Relaxed structures from a DFT study of an O vacancy near the interface of SiO2 on 4H-SiC(11-20)

They can include metastable forms and reference structures, such as a clean host or a free molecule. Learned potentials proposed many of the starting structures, and made any amorphous part.

A periodic cell (C80H4O56Si106, charge +1, net moment 1 μB), relaxed in r2SCAN:
246
Lattice="10.6618 0 0 0 10.0772 0 0.455 0.5969 26.1351" pbc="T T T"
C 8.096 2.121 0.526
Si 2.801 0.166 0.63
C 2.82 2.089 0.599
C 6.413 9.527 0.634
Si 8.115 0.22 0.72
Si 4.569 5.199 0.725
C 4.55 7.087 0.663
C 10.043 7.231 0.727
Si 6.342 7.629 0.659
Si 1.018 2.647 0.795
Si 6.323 2.731 0.772
C 0.931 4.541 0.795
C 6.334 4.602 0.82
Si 9.92 5.36 0.787
C 1.083 9.523 0.765
Si 1.169 7.677 0.887
Si 9.016 2.736 2.14
Si 0.122 0.178 2.232
Si 5.445 0.153 2.174
Si 3.695 2.675 2.193
C 3.682 4.559 2.247
C 7.266 7.113 2.222
Si 9.043 7.777 2.228
C 3.671 9.623 2.204
C 9.011 9.664 2.234
C 5.458 2.042 2.263
C 0.114 2.062 2.28
C 9.023 4.627 2.272
Si 1.909 5.171 2.297
Si 7.246 5.229 2.311
Si 3.715 7.72 2.253
C 1.977 7.041 2.374
C 2.79 2.063 3.749
C 8.129 2.091 3.727
C 6.353 9.618 3.736
Si 2.796 0.171 3.753
Si 8.123 0.198 3.762
Si 1.008 2.684 3.805
Si 6.347 2.685 3.786
C 1.013 4.566 3.828
C 6.345 4.575 3.818
Si 4.574 5.203 3.786
Si 9.907 5.217 3.809
C 4.607 7.103 3.781
C 9.911 7.118 3.784
Si 1.031 7.724 3.825
Si 6.375 7.735 3.765
C 1.023 9.613 3.773
Si 0.129 0.168 5.313
Si 5.459 0.167 5.29
C 0.123 2.059 5.337
C 5.459 2.06 5.322
Si 3.681 2.684 5.297
Si 9.013 2.693 5.295
C 3.683 4.574 5.325
C 9.014 4.58 5.338
Si 1.91 5.204 5.344
Si 7.238 5.209 5.338
C 7.249 7.104 5.314
Si 3.695 7.725 5.311
Si 9.019 7.734 5.315
C 3.684 9.613 5.3
C 9.009 9.625 5.307
C 1.917 7.099 5.354
Si 2.793 0.165 6.84
Si 8.122 0.17 6.843
C 2.79 2.059 6.842
C 8.121 2.064 6.845
C 4.58 7.098 6.849
Si 6.354 7.725 6.844
C 6.346 9.613 6.84
Si 1.013 2.683 6.868
Si 6.344 2.684 6.858
C 1.018 4.572 6.882
C 6.349 4.573 6.873
Si 4.574 5.203 6.857
Si 9.907 5.208 6.864
C 9.909 7.103 6.859
Si 1.024 7.726 6.872
C 1.015 9.613 6.86
C 5.453 2.057 8.401
C 10.782 2.059 8.416
Si 3.676 2.679 8.379
Si 9.008 2.683 8.387
C 3.685 4.568 8.399
C 9.015 4.571 8.403
Si 1.912 5.202 8.408
Si 7.239 5.204 8.398
C 1.913 7.098 8.409
C 7.244 7.098 8.386
Si 3.689 7.72 8.378
Si 9.017 7.724 8.387
C 3.678 9.607 8.386
C 9.008 9.612 8.389
Si 5.454 10.24 8.38
Si 10.785 10.243 8.395
C 2.781 2.049 9.915
C 8.112 2.056 9.933
Si 6.336 2.678 9.941
C 6.354 4.567 9.943
Si 4.578 5.196 9.929
Si 9.915 5.203 9.923
C 4.583 7.089 9.909
C 9.916 7.095 9.929
Si 1.025 7.723 9.936
Si 6.357 7.72 9.914
C 1.005 9.613 9.945
C 6.338 9.609 9.927
Si 2.784 10.234 9.921
Si 8.115 10.237 9.92
Si 1.008 2.68 9.954
C 1.024 4.568 9.957
Si 3.659 2.667 11.441
C 7.271 7.093 11.448
Si 3.696 7.703 11.432
C 5.435 2.054 11.49
C 10.765 2.068 11.525
Si 8.996 2.675 11.463
C 3.691 4.55 11.473
C 9.024 4.564 11.47
Si 1.929 5.201 11.482
Si 7.245 5.199 11.467
C 1.919 7.094 11.473
Si 9.038 7.725 11.457
C 3.668 9.592 11.466
C 8.999 9.609 11.465
Si 5.433 10.239 11.459
Si 10.774 10.245 11.483
C 2.729 2.021 12.931
C 4.638 7.022 12.907
C 8.067 2.022 12.998
Si 6.311 2.671 13.044
C 6.369 4.554 13.026
Si 4.588 5.147 13.011
Si 9.966 5.23 12.955
C 9.944 7.102 13.013
Si 1.067 7.733 13.022
Si 6.37 7.727 12.952
C 0.987 9.611 13.032
C 6.293 9.614 12.998
Si 2.758 10.218 13
Si 8.07 10.203 12.99
Si 1.016 2.707 13.064
C 1.079 4.607 13.072
Si 8.947 2.692 14.43
Si 3.847 7.665 14.402
Si 3.562 2.576 14.455
C 9.006 4.577 14.454
Si 7.249 5.293 14.501
C 7.246 7.145 14.504
C 2.063 7.186 14.544
Si 8.997 7.692 14.525
C 3.707 9.506 14.493
C 8.974 9.547 14.486
Si 10.691 10.185 14.542
C 5.349 2.021 14.579
C 10.706 2.024 14.608
C 3.726 4.481 14.607
Si 2.009 5.312 14.611
Si 5.437 10.202 14.591
H 8.47 9.91 15.39
H 2.866 2.067 15.652
O 4.741 7.237 15.737
O 9.691 6.884 15.847
O 6.188 9.445 15.846
O 3.045 9.464 15.819
O 5.469 2.673 15.893
O 0.964 5.03 15.861
O 6.439 4.98 15.878
Si 10.026 5.287 15.856
O 0.547 9.428 15.896
O 0.345 2.419 16.013
O 8.439 2.413 16.003
Si 4.984 4.264 16.014
Si 6.273 7.798 15.976
Si 1.786 8.377 15.985
Si 9.702 3.009 16.844
O 1.686 7.529 17.344
O 4.36 4.603 17.448
O 6.917 7.43 17.413
O 9.656 2.974 18.407
Si 7.156 8.075 18.895
O 8.631 8.752 18.907
Si 4.576 4.223 19.001
Si 1.782 7.708 18.952
O 5.88 9.051 19.126
O 3.359 7.975 19.195
O 3.978 2.764 19.253
O 6.151 4.225 19.34
O 0.665 8.815 19.329
O 3.689 10.381 19.619
O 9.805 0.791 19.739
O 1.467 6.392 19.85
Si 4.43 8.99 19.847
Si 9.863 9.274 19.839
Si 9.347 2.3 19.869
O 3.821 5.264 19.95
O 7.155 7.017 20.1
Si 3.295 1.704 20.236
O 7.793 2.417 20.236
O 1.702 1.959 20.275
Si 6.876 3.67 20.681
Si 2.531 5.646 20.84
O 10.181 3.135 20.948
O 7.754 4.849 21.326
Si 1.048 2.922 21.4
O 1.807 4.347 21.448
O 4.633 8.619 21.402
O 9.705 8.847 21.377
Si 7.23 6.352 21.573
O 3.72 1.771 21.786
O 5.787 3.256 21.77
O 3.088 6.574 22.047
O 5.753 6.393 22.241
Si 4.464 7.364 22.41
O 8.287 7.047 22.569
Si 4.974 2.215 22.682
Si 9.012 8.472 22.78
O 1.094 2.239 22.871
O 5.863 0.931 23.012
O 7.907 9.557 23.195
O 8.05 2.031 23.933
O 4.424 7.918 23.919
O 10.158 8.357 23.924
Si 7.148 0.679 23.956
O 4.496 2.917 24.038
O 10.043 3.738 24.04
Si 0.862 3.116 24.21
O 2.201 4.042 24.384
O 7.599 4.574 24.428
Si 8.638 3.303 24.746
Si 3.624 3.682 25.142
Si 3.962 8.362 25.389
Si 10.306 9.001 25.395
O 6.45 10.505 25.419
O 4.315 5.107 25.54
Si 7.771 5.794 25.513
O 7.45 7.416 25.46
O 0.972 9.972 25.537
O 3.867 10 25.491
O 9.145 10.126 25.531
O 0.744 2.454 25.681
H 6.004 2.902 25.741
O 9.382 5.641 25.683
O 2.473 7.75 25.706
H 1.914 5.532 26.06

A periodic cell (C80H4O56Si106, charge +2), relaxed in r2SCAN:
246
Lattice="10.6618 0 0 0 10.0772 0 0.455 0.5969 26.1351" pbc="T T T"
C 8.092 2.125 0.521
Si 2.8 0.176 0.618
C 2.816 2.093 0.59
C 6.407 9.53 0.609
Si 8.115 0.227 0.71
Si 4.561 5.201 0.711
C 4.541 7.09 0.658
C 10.039 7.232 0.734
Si 6.335 7.63 0.652
Si 1.012 2.647 0.772
Si 6.319 2.735 0.759
C 0.922 4.543 0.785
C 6.326 4.606 0.81
Si 9.91 5.36 0.777
C 1.075 9.527 0.752
Si 1.163 7.671 0.886
Si 9.009 2.736 2.131
Si 0.115 0.18 2.232
Si 5.443 0.16 2.16
Si 3.688 2.679 2.182
C 3.675 4.562 2.241
C 7.261 7.115 2.219
Si 3.714 7.722 2.246
Si 9.037 7.778 2.229
C 3.665 9.625 2.196
C 9.005 9.666 2.231
C 5.453 2.047 2.256
C 0.11 2.062 2.268
C 9.017 4.627 2.267
Si 1.9 5.172 2.285
Si 7.237 5.23 2.298
C 1.975 7.043 2.373
C 2.787 2.065 3.744
C 8.125 2.092 3.723
C 6.349 9.62 3.725
Si 2.798 0.174 3.751
Si 8.119 0.2 3.761
Si 1.005 2.686 3.795
Si 6.342 2.688 3.778
C 1.008 4.566 3.822
C 6.34 4.576 3.813
Si 4.567 5.206 3.777
Si 9.901 5.218 3.8
C 4.603 7.104 3.776
C 9.909 7.118 3.782
Si 1.03 7.723 3.827
Si 6.372 7.735 3.763
C 1.022 9.613 3.766
Si 0.128 0.171 5.314
Si 5.458 0.168 5.288
C 0.121 2.059 5.331
C 5.456 2.059 5.317
Si 3.678 2.686 5.291
Si 9.01 2.696 5.289
C 3.681 4.574 5.321
C 9.011 4.58 5.333
Si 1.907 5.206 5.337
Si 7.235 5.211 5.33
C 7.248 7.105 5.31
Si 3.695 7.725 5.31
Si 9.019 7.734 5.317
C 3.684 9.613 5.296
C 9.009 9.624 5.301
C 1.917 7.099 5.352
Si 2.795 0.165 6.841
Si 8.123 0.17 6.846
C 2.79 2.058 6.838
C 8.12 2.062 6.842
C 4.582 7.098 6.846
Si 6.356 7.725 6.845
C 6.349 9.612 6.835
Si 1.014 2.686 6.862
Si 6.345 2.686 6.851
C 1.018 4.572 6.877
C 6.348 4.572 6.869
Si 4.574 5.205 6.851
Si 9.906 5.21 6.858
C 9.911 7.104 6.856
Si 1.026 7.725 6.873
C 1.018 9.613 6.854
C 5.453 2.055 8.397
C 10.783 2.058 8.41
Si 3.677 2.682 8.373
Si 9.01 2.687 8.382
C 3.687 4.568 8.395
C 9.017 4.572 8.394
Si 1.913 5.205 8.404
Si 7.244 5.206 8.392
C 1.918 7.098 8.405
C 7.249 7.097 8.384
Si 3.693 7.719 8.38
Si 9.023 7.724 8.392
C 3.683 9.607 8.383
C 9.013 9.612 8.386
Si 5.458 10.238 8.382
Si 10.787 10.243 8.397
C 2.782 2.048 9.908
C 8.116 2.054 9.931
Si 1.009 2.686 9.947
Si 6.344 2.682 9.93
C 1.027 4.569 9.95
C 6.357 4.566 9.938
Si 4.583 5.198 9.925
Si 9.916 5.204 9.92
C 4.591 7.089 9.907
C 9.922 7.096 9.928
Si 1.031 7.721 9.938
Si 6.366 7.717 9.919
C 1.012 9.613 9.94
C 6.347 9.606 9.925
Si 2.789 10.232 9.923
Si 8.122 10.237 9.926
Si 3.662 2.673 11.429
C 7.282 7.091 11.449
Si 3.704 7.701 11.435
C 5.436 2.049 11.485
C 10.769 2.069 11.52
Si 8.999 2.685 11.462
C 3.694 4.551 11.468
C 9.036 4.568 11.456
Si 1.929 5.203 11.481
Si 7.261 5.197 11.46
C 1.929 7.094 11.469
Si 9.054 7.723 11.47
C 3.678 9.591 11.465
C 9.008 9.61 11.465
Si 5.443 10.233 11.463
Si 10.782 10.247 11.486
C 2.736 2.021 12.926
C 4.652 7.026 12.91
C 8.071 2.018 13.014
Si 6.326 2.677 13.012
C 6.373 4.548 13.021
Si 4.599 5.148 13.007
Si 9.955 5.226 12.97
C 9.957 7.106 13.018
Si 1.076 7.733 13.021
Si 6.393 7.717 12.964
C 0.999 9.611 13.026
C 6.31 9.609 12.998
Si 2.768 10.219 12.997
Si 8.092 10.2 13.006
Si 1.01 2.718 13.061
C 1.085 4.61 13.061
Si 3.545 2.599 14.446
C 9.036 4.597 14.446
Si 3.871 7.655 14.417
Si 8.961 2.727 14.451
Si 7.297 5.278 14.494
C 7.263 7.137 14.514
C 2.084 7.204 14.54
C 3.717 9.521 14.506
C 8.989 9.535 14.497
Si 10.706 10.197 14.541
C 5.354 2.008 14.619
C 10.716 2.025 14.608
C 3.733 4.485 14.601
Si 1.996 5.319 14.615
Si 9.033 7.662 14.566
Si 5.484 10.181 14.599
H 8.505 9.921 15.403
H 2.878 2.069 15.652
O 4.76 7.233 15.749
O 3.067 9.476 15.809
O 5.509 2.67 15.861
O 0.985 5.042 15.854
O 6.454 4.96 15.862
O 9.695 6.851 15.879
O 0.57 9.445 15.89
O 6.21 9.429 15.857
O 0.349 2.43 15.981
O 8.467 2.436 16.003
Si 4.988 4.287 16.008
Si 10.009 5.214 15.956
Si 6.302 7.779 16
Si 1.792 8.387 15.99
Si 9.722 3.074 16.887
O 1.7 7.555 17.349
O 4.358 4.583 17.438
O 6.932 7.427 17.444
O 9.721 2.607 18.389
Si 7.159 8.105 18.922
O 8.611 8.833 18.924
Si 4.56 4.244 19.009
Si 1.753 7.741 18.96
O 5.854 9.049 19.122
O 3.33 7.99 19.224
O 4.004 2.772 19.268
O 0.641 8.863 19.314
O 6.131 4.292 19.353
O 3.672 10.398 19.611
O 1.416 6.423 19.846
Si 9.339 2.239 19.915
O 3.764 5.285 19.92
Si 4.41 9.008 19.852
Si 9.846 9.233 19.918
O 9.756 0.729 20.168
Si 3.285 1.721 20.236
O 7.774 2.448 20.2
O 7.193 7.077 20.155
O 1.698 2.006 20.257
Si 6.869 3.691 20.67
Si 2.487 5.678 20.826
O 10.164 3.207 20.898
O 7.739 4.862 21.34
Si 1.018 2.963 21.369
O 4.623 8.647 21.411
O 9.714 8.553 21.369
O 1.784 4.381 21.46
Si 7.195 6.353 21.602
O 3.709 1.765 21.791
O 5.781 3.256 21.758
O 3.043 6.613 22.029
O 5.689 6.371 22.205
Si 4.431 7.375 22.391
Si 4.977 2.208 22.665
O 8.176 7.011 22.705
O 1.06 2.261 22.839
Si 9 8.395 22.796
O 5.878 0.926 22.992
O 7.969 9.579 23.152
Si 7.17 0.671 23.919
O 8.061 2.029 23.932
O 4.415 7.911 23.913
O 10.149 8.314 23.946
O 4.508 2.899 24.038
O 10.041 3.763 24.047
Si 0.856 3.124 24.184
O 2.202 4.039 24.374
O 7.584 4.568 24.428
Si 8.636 3.309 24.731
Si 3.627 3.679 25.12
Si 3.955 8.364 25.375
Si 10.296 8.984 25.396
O 6.466 10.486 25.391
O 4.31 5.105 25.531
Si 7.761 5.801 25.493
O 7.443 7.426 25.46
O 0.966 9.972 25.546
O 3.862 10.003 25.485
O 9.154 10.127 25.532
O 0.744 2.451 25.66
H 6.003 2.887 25.733
O 9.37 5.655 25.678
O 2.465 7.756 25.705
H 1.903 5.533 26.046

A periodic cell (C80H4O56Si106, charge +1, net moment 1 μB), relaxed in r2SCAN:
246
Lattice="10.6618 0 0 0 10.0772 0 0.455 0.5969 26.1351" pbc="T T T"
C 8.087 2.128 0.524
Si 2.791 0.176 0.634
C 2.797 2.099 0.62
C 6.405 9.534 0.631
Si 8.107 0.226 0.718
Si 4.564 5.203 0.722
C 4.543 7.092 0.655
C 10.035 7.24 0.713
Si 6.336 7.635 0.651
Si 1.002 2.656 0.807
Si 6.314 2.738 0.771
C 0.923 4.551 0.798
C 6.329 4.609 0.82
Si 9.913 5.368 0.784
C 1.075 9.531 0.762
Si 1.161 7.685 0.882
Si 9.007 2.743 2.142
Si 0.116 0.184 2.23
Si 5.44 0.159 2.175
Si 3.687 2.683 2.2
C 3.678 4.567 2.244
C 7.262 7.12 2.213
Si 3.711 7.726 2.249
Si 9.038 7.784 2.22
C 3.667 9.629 2.201
C 9.005 9.67 2.23
C 5.451 2.048 2.26
C 0.101 2.068 2.284
C 9.018 4.635 2.268
Si 1.905 5.18 2.296
Si 7.242 5.237 2.309
C 1.973 7.049 2.367
C 8.124 2.097 3.725
C 6.351 9.624 3.732
Si 2.794 0.176 3.752
Si 8.121 0.203 3.76
C 2.786 2.069 3.751
Si 1.005 2.691 3.804
Si 6.343 2.691 3.784
C 1.011 4.572 3.824
C 6.343 4.581 3.814
Si 4.573 5.21 3.783
Si 9.905 5.223 3.804
C 4.606 7.108 3.774
C 9.909 7.125 3.775
Si 1.03 7.73 3.821
Si 6.373 7.741 3.76
C 1.021 9.618 3.768
Si 0.129 0.173 5.309
Si 5.46 0.172 5.287
C 0.122 2.063 5.33
C 5.459 2.064 5.319
Si 3.681 2.688 5.296
Si 9.012 2.699 5.293
C 3.684 4.579 5.32
C 9.015 4.585 5.331
Si 1.91 5.209 5.339
Si 7.239 5.213 5.333
C 1.918 7.104 5.346
C 7.25 7.109 5.306
Si 3.696 7.729 5.306
Si 9.02 7.74 5.31
C 3.685 9.617 5.296
C 9.01 9.63 5.302
Si 2.797 0.168 6.837
Si 8.126 0.174 6.841
C 2.794 2.063 6.839
C 8.124 2.068 6.844
C 4.583 7.101 6.842
Si 6.357 7.729 6.838
C 6.35 9.616 6.835
Si 1.017 2.688 6.856
Si 6.348 2.688 6.854
C 1.021 4.576 6.874
C 6.352 4.577 6.867
Si 4.578 5.207 6.852
Si 9.909 5.211 6.857
C 9.912 7.108 6.851
Si 1.027 7.729 6.866
C 1.019 9.616 6.852
C 5.461 2.06 8.397
C 10.789 2.061 8.394
Si 3.685 2.681 8.374
Si 9.014 2.687 8.387
C 3.69 4.57 8.394
C 9.021 4.575 8.392
Si 1.917 5.206 8.4
Si 7.246 5.206 8.391
C 1.919 7.1 8.4
C 7.25 7.1 8.378
Si 3.695 7.721 8.373
Si 9.023 7.728 8.382
C 3.686 9.609 8.38
C 9.014 9.617 8.386
Si 5.461 10.242 8.375
Si 10.792 10.245 8.387
C 2.795 2.05 9.907
C 8.121 2.06 9.941
Si 1.02 2.683 9.919
Si 6.348 2.68 9.936
C 1.031 4.571 9.944
C 6.36 4.568 9.936
Si 4.585 5.196 9.924
Si 9.917 5.203 9.914
C 4.59 7.089 9.902
C 9.921 7.099 9.922
Si 1.032 7.721 9.929
Si 6.364 7.721 9.906
C 1.016 9.61 9.934
C 6.348 9.61 9.921
Si 2.794 10.233 9.915
Si 8.124 10.243 9.921
Si 3.681 2.663 11.435
C 7.277 7.095 11.441
Si 3.704 7.7 11.425
C 5.46 2.054 11.488
C 10.779 2.066 11.458
Si 9.01 2.681 11.476
C 3.698 4.546 11.469
C 9.034 4.569 11.453
Si 1.935 5.197 11.476
Si 7.254 5.198 11.457
C 1.93 7.089 11.467
Si 9.047 7.732 11.452
C 3.684 9.589 11.46
C 9.007 9.62 11.468
Si 5.449 10.24 11.453
Si 10.788 10.243 11.469
C 2.75 2.013 12.923
Si 9.959 5.226 12.941
C 4.642 7.019 12.906
Si 6.378 7.73 12.941
Si 1.026 2.694 12.983
Si 6.335 2.669 13.049
C 6.369 4.554 13.023
Si 4.589 5.14 13.009
C 9.952 7.105 13.002
Si 1.074 7.719 13.015
C 1.008 9.592 13.018
C 6.312 9.619 12.992
Si 2.769 10.207 12.987
Si 8.094 10.228 13.005
C 8.108 2.052 13.07
C 1.082 4.596 13.057
C 10.7 1.974 14.375
C 9.032 4.62 14.445
Si 3.844 7.636 14.407
Si 3.551 2.576 14.456
Si 9.058 2.755 14.515
Si 7.276 5.298 14.466
C 7.258 7.149 14.49
Si 9.013 7.708 14.51
C 3.715 9.481 14.487
C 8.999 9.557 14.489
Si 10.721 10.204 14.518
C 5.342 2.013 14.573
C 3.73 4.465 14.625
Si 1.974 5.262 14.637
C 2.052 7.154 14.569
Si 5.446 10.193 14.575
H 8.511 9.919 15.403
O 4.756 7.221 15.737
O 2.721 2.128 15.792
O 9.714 6.937 15.849
O 6.192 9.443 15.841
O 3.053 9.459 15.83
O 5.551 2.665 15.876
O 0.893 4.915 15.872
O 6.509 4.952 15.881
Si 9.981 5.333 15.852
O 0.577 9.465 15.891
Si 5.027 4.243 16.01
Si 6.287 7.796 15.954
Si 1.77 8.366 15.985
H 2.764 1.194 16.07
O 8.562 2.519 16.131
Si 8.97 3.671 17.169
O 6.945 7.422 17.385
O 1.642 7.542 17.36
O 4.467 4.597 17.465
O 9.064 3.266 18.665
Si 7.162 8.042 18.876
O 8.627 8.731 18.938
Si 4.588 4.212 19.022
Si 1.756 7.746 18.964
O 5.89 9.013 19.128
O 3.332 8.03 19.174
O 3.844 2.827 19.274
O 0.648 8.869 19.343
O 6.153 4.064 19.414
O 9.714 0.889 19.537
O 3.77 10.427 19.565
Si 4.433 9.003 19.832
Si 9.842 9.376 19.806
O 3.873 5.328 19.922
O 1.478 6.428 19.873
Si 9.18 2.312 20.005
O 7.143 6.92 20.022
Si 3.265 1.69 20.235
O 1.66 1.858 20.304
O 7.698 2.295 20.624
Si 6.802 3.631 20.846
Si 2.562 5.645 20.819
O 10.172 3.097 20.975
Si 1.05 2.89 21.393
O 1.84 4.304 21.353
O 7.72 4.832 21.383
O 4.592 8.637 21.391
O 9.694 9.107 21.384
Si 7.253 6.368 21.541
O 3.698 1.729 21.782
O 5.643 3.369 21.904
O 3.12 6.537 22.053
O 5.803 6.472 22.251
O 8.378 7.11 22.417
Si 4.469 7.382 22.409
Si 4.901 2.201 22.729
Si 9.022 8.553 22.744
O 1.111 2.26 22.884
O 5.855 0.955 23.001
O 7.857 9.542 23.222
O 8.041 2.037 23.931
O 4.41 7.939 23.913
O 10.158 8.403 23.893
Si 7.127 0.694 23.961
O 10.029 3.742 24.03
O 4.395 2.815 24.108
Si 0.852 3.139 24.216
O 2.179 4.081 24.393
O 7.592 4.583 24.424
Si 8.628 3.309 24.748
Si 3.586 3.688 25.173
O 7.445 7.418 25.45
Si 3.952 8.374 25.388
Si 10.302 9.016 25.382
O 6.433 10.527 25.424
O 4.317 5.101 25.533
Si 7.765 5.797 25.517
O 0.965 9.988 25.533
O 3.857 10.011 25.491
O 9.137 10.137 25.526
O 0.734 2.471 25.683
H 5.995 2.92 25.735
O 9.378 5.643 25.68
O 2.465 7.759 25.699
H 1.905 5.54 26.062

A periodic cell (C80H4O56Si106), relaxed in r2SCAN:
246
Lattice="10.6618 0 0 0 10.0772 0 0.455 0.5969 26.1351" pbc="T T T"
C 8.104 2.123 0.519
Si 2.806 0.166 0.623
C 2.826 2.087 0.589
C 6.42 9.528 0.615
Si 8.121 0.22 0.711
Si 4.575 5.198 0.718
C 4.554 7.087 0.656
C 10.05 7.231 0.728
Si 6.346 7.632 0.656
Si 1.023 2.645 0.779
Si 6.331 2.733 0.765
C 0.936 4.54 0.782
C 6.34 4.605 0.811
Si 9.924 5.361 0.781
C 1.088 9.523 0.755
Si 1.176 7.677 0.883
Si 9.021 2.736 2.135
Si 0.127 0.179 2.224
Si 5.45 0.156 2.162
Si 3.7 2.676 2.186
C 3.687 4.56 2.238
C 7.272 7.115 2.215
Si 3.721 7.72 2.248
Si 9.048 7.778 2.227
C 3.677 9.623 2.195
C 9.015 9.665 2.225
C 5.464 2.044 2.254
C 0.12 2.062 2.266
C 9.029 4.628 2.264
Si 1.914 5.171 2.289
Si 7.251 5.23 2.304
C 1.984 7.041 2.367
Si 2.802 0.172 3.748
C 2.795 2.064 3.739
C 8.134 2.092 3.718
C 6.358 9.62 3.723
Si 8.129 0.199 3.757
Si 1.013 2.685 3.797
Si 6.353 2.686 3.78
C 1.018 4.567 3.817
C 6.351 4.577 3.809
Si 4.579 5.204 3.78
Si 9.912 5.218 3.803
C 4.613 7.104 3.772
C 9.916 7.12 3.778
Si 1.037 7.724 3.821
Si 6.381 7.736 3.761
C 1.029 9.614 3.763
Si 0.134 0.17 5.309
Si 5.465 0.169 5.284
C 0.129 2.061 5.326
C 5.464 2.062 5.312
Si 3.686 2.685 5.292
Si 9.018 2.696 5.291
C 3.689 4.576 5.315
C 9.02 4.582 5.327
Si 1.914 5.205 5.338
Si 7.244 5.21 5.333
C 1.923 7.101 5.345
C 7.254 7.107 5.306
Si 3.701 7.726 5.307
Si 9.025 7.736 5.313
C 3.69 9.615 5.291
C 9.014 9.627 5.298
Si 2.799 0.167 6.837
Si 8.128 0.172 6.84
C 2.796 2.062 6.832
C 8.126 2.066 6.835
C 4.586 7.1 6.84
Si 6.36 7.727 6.842
C 1.021 9.616 6.85
C 6.352 9.615 6.83
Si 1.018 2.686 6.863
Si 6.349 2.686 6.853
C 1.024 4.574 6.87
C 6.354 4.575 6.863
Si 4.579 5.205 6.853
Si 9.911 5.209 6.859
C 9.914 7.106 6.851
Si 1.029 7.727 6.868
C 5.459 2.06 8.392
C 10.788 2.063 8.405
Si 3.681 2.682 8.376
Si 9.013 2.687 8.385
C 3.69 4.571 8.389
C 9.021 4.575 8.387
Si 1.915 5.204 8.405
Si 7.246 5.205 8.394
C 1.919 7.101 8.399
C 7.25 7.101 8.378
Si 3.695 7.722 8.376
Si 9.025 7.727 8.388
C 3.684 9.61 8.376
C 9.014 9.616 8.381
Si 5.461 10.243 8.377
Si 10.79 10.246 8.392
C 2.786 2.053 9.904
C 8.118 2.06 9.924
Si 6.343 2.682 9.938
C 1.028 4.572 9.944
C 6.359 4.571 9.932
Si 4.583 5.199 9.927
Si 9.915 5.204 9.919
C 4.59 7.093 9.9
C 9.921 7.099 9.922
Si 1.03 7.725 9.933
Si 6.365 7.722 9.914
C 1.011 9.617 9.935
C 6.345 9.612 9.918
Si 2.79 10.238 9.918
Si 8.122 10.242 9.921
Si 1.012 2.685 9.951
Si 3.665 2.673 11.438
C 9.034 4.572 11.448
C 7.279 7.097 11.442
Si 3.701 7.706 11.429
C 5.441 2.058 11.481
C 10.771 2.073 11.511
Si 9.001 2.684 11.465
C 3.693 4.555 11.461
Si 1.927 5.203 11.482
Si 7.256 5.199 11.463
C 1.926 7.098 11.462
Si 9.049 7.728 11.464
C 3.675 9.596 11.457
C 9.005 9.614 11.459
Si 5.441 10.243 11.458
Si 10.78 10.251 11.481
C 2.732 2.027 12.919
C 4.647 7.026 12.899
C 8.078 2.028 12.998
Si 6.326 2.676 13.04
C 6.373 4.559 13.015
Si 4.594 5.149 13.005
Si 9.95 5.227 12.964
C 9.952 7.107 13.01
Si 1.069 7.737 13.015
Si 6.381 7.729 12.954
C 0.994 9.614 13.021
C 6.302 9.618 12.991
Si 2.761 10.225 12.994
Si 8.082 10.209 12.997
Si 1.012 2.715 13.065
C 1.079 4.612 13.055
Si 3.564 2.585 14.445
Si 8.962 2.724 14.439
C 9.027 4.599 14.439
Si 3.852 7.67 14.395
Si 7.284 5.287 14.488
C 7.256 7.146 14.5
C 2.072 7.196 14.529
C 3.717 9.511 14.482
C 8.984 9.537 14.485
Si 10.692 10.205 14.533
C 5.352 2.028 14.569
C 10.713 2.028 14.596
C 3.725 4.489 14.594
Si 1.99 5.318 14.607
Si 9.021 7.67 14.55
Si 5.444 10.21 14.583
H 8.49 9.919 15.387
H 2.868 2.071 15.639
O 4.749 7.245 15.732
O 6.192 9.45 15.839
O 3.054 9.467 15.809
O 5.465 2.681 15.885
O 6.443 4.989 15.861
O 0.974 5.053 15.851
Si 9.999 5.22 15.94
O 9.677 6.857 15.873
O 0.554 9.438 15.882
O 0.35 2.441 15.988
O 8.462 2.438 15.996
Si 4.989 4.276 15.992
Si 6.284 7.801 15.967
Si 1.786 8.386 15.962
Si 9.721 3.08 16.864
O 1.689 7.562 17.339
O 4.362 4.612 17.432
O 6.913 7.462 17.428
O 9.709 2.626 18.381
Si 1.754 7.749 18.938
Si 7.151 8.125 18.899
O 8.607 8.85 18.924
Si 4.565 4.252 18.985
O 5.853 9.076 19.132
O 3.332 7.991 19.219
O 4.032 2.77 19.259
O 0.644 8.87 19.314
O 6.133 4.307 19.355
O 3.646 10.4 19.618
O 1.419 6.435 19.837
Si 4.403 9.018 19.846
Si 9.34 2.253 19.898
O 3.758 5.268 19.922
Si 9.848 9.246 19.909
O 7.186 7.091 20.133
O 9.765 0.743 20.157
Si 3.295 1.738 20.23
O 7.776 2.457 20.206
O 1.712 2.041 20.252
Si 6.872 3.704 20.666
Si 2.487 5.689 20.817
O 10.163 3.214 20.894
O 7.745 4.88 21.326
Si 1.017 2.982 21.369
O 9.722 8.573 21.365
O 4.616 8.66 21.407
O 1.766 4.408 21.468
Si 7.197 6.371 21.581
O 3.725 1.779 21.783
O 5.793 3.273 21.765
O 3.047 6.623 22.02
O 5.691 6.385 22.187
Si 4.433 7.386 22.387
Si 4.99 2.219 22.667
O 8.177 7.029 22.681
O 1.069 2.27 22.833
Si 9.005 8.409 22.793
O 5.893 0.938 22.987
O 7.973 9.592 23.141
Si 7.18 0.68 23.927
O 8.072 2.038 23.927
O 4.421 7.913 23.909
O 10.15 8.319 23.941
O 4.514 2.903 24.037
O 10.052 3.761 24.046
Si 0.868 3.126 24.188
O 2.218 4.037 24.367
O 7.601 4.573 24.427
Si 8.649 3.31 24.743
Si 3.637 3.675 25.132
Si 3.967 8.361 25.38
Si 10.31 8.992 25.396
O 6.471 10.487 25.387
O 4.324 5.102 25.531
Si 7.774 5.8 25.503
O 7.453 7.423 25.457
O 0.976 9.965 25.526
O 3.875 10 25.483
O 9.154 10.124 25.523
O 0.757 2.452 25.658
H 6.015 2.897 25.734
O 9.384 5.652 25.677
O 2.478 7.75 25.7
H 1.919 5.532 26.047
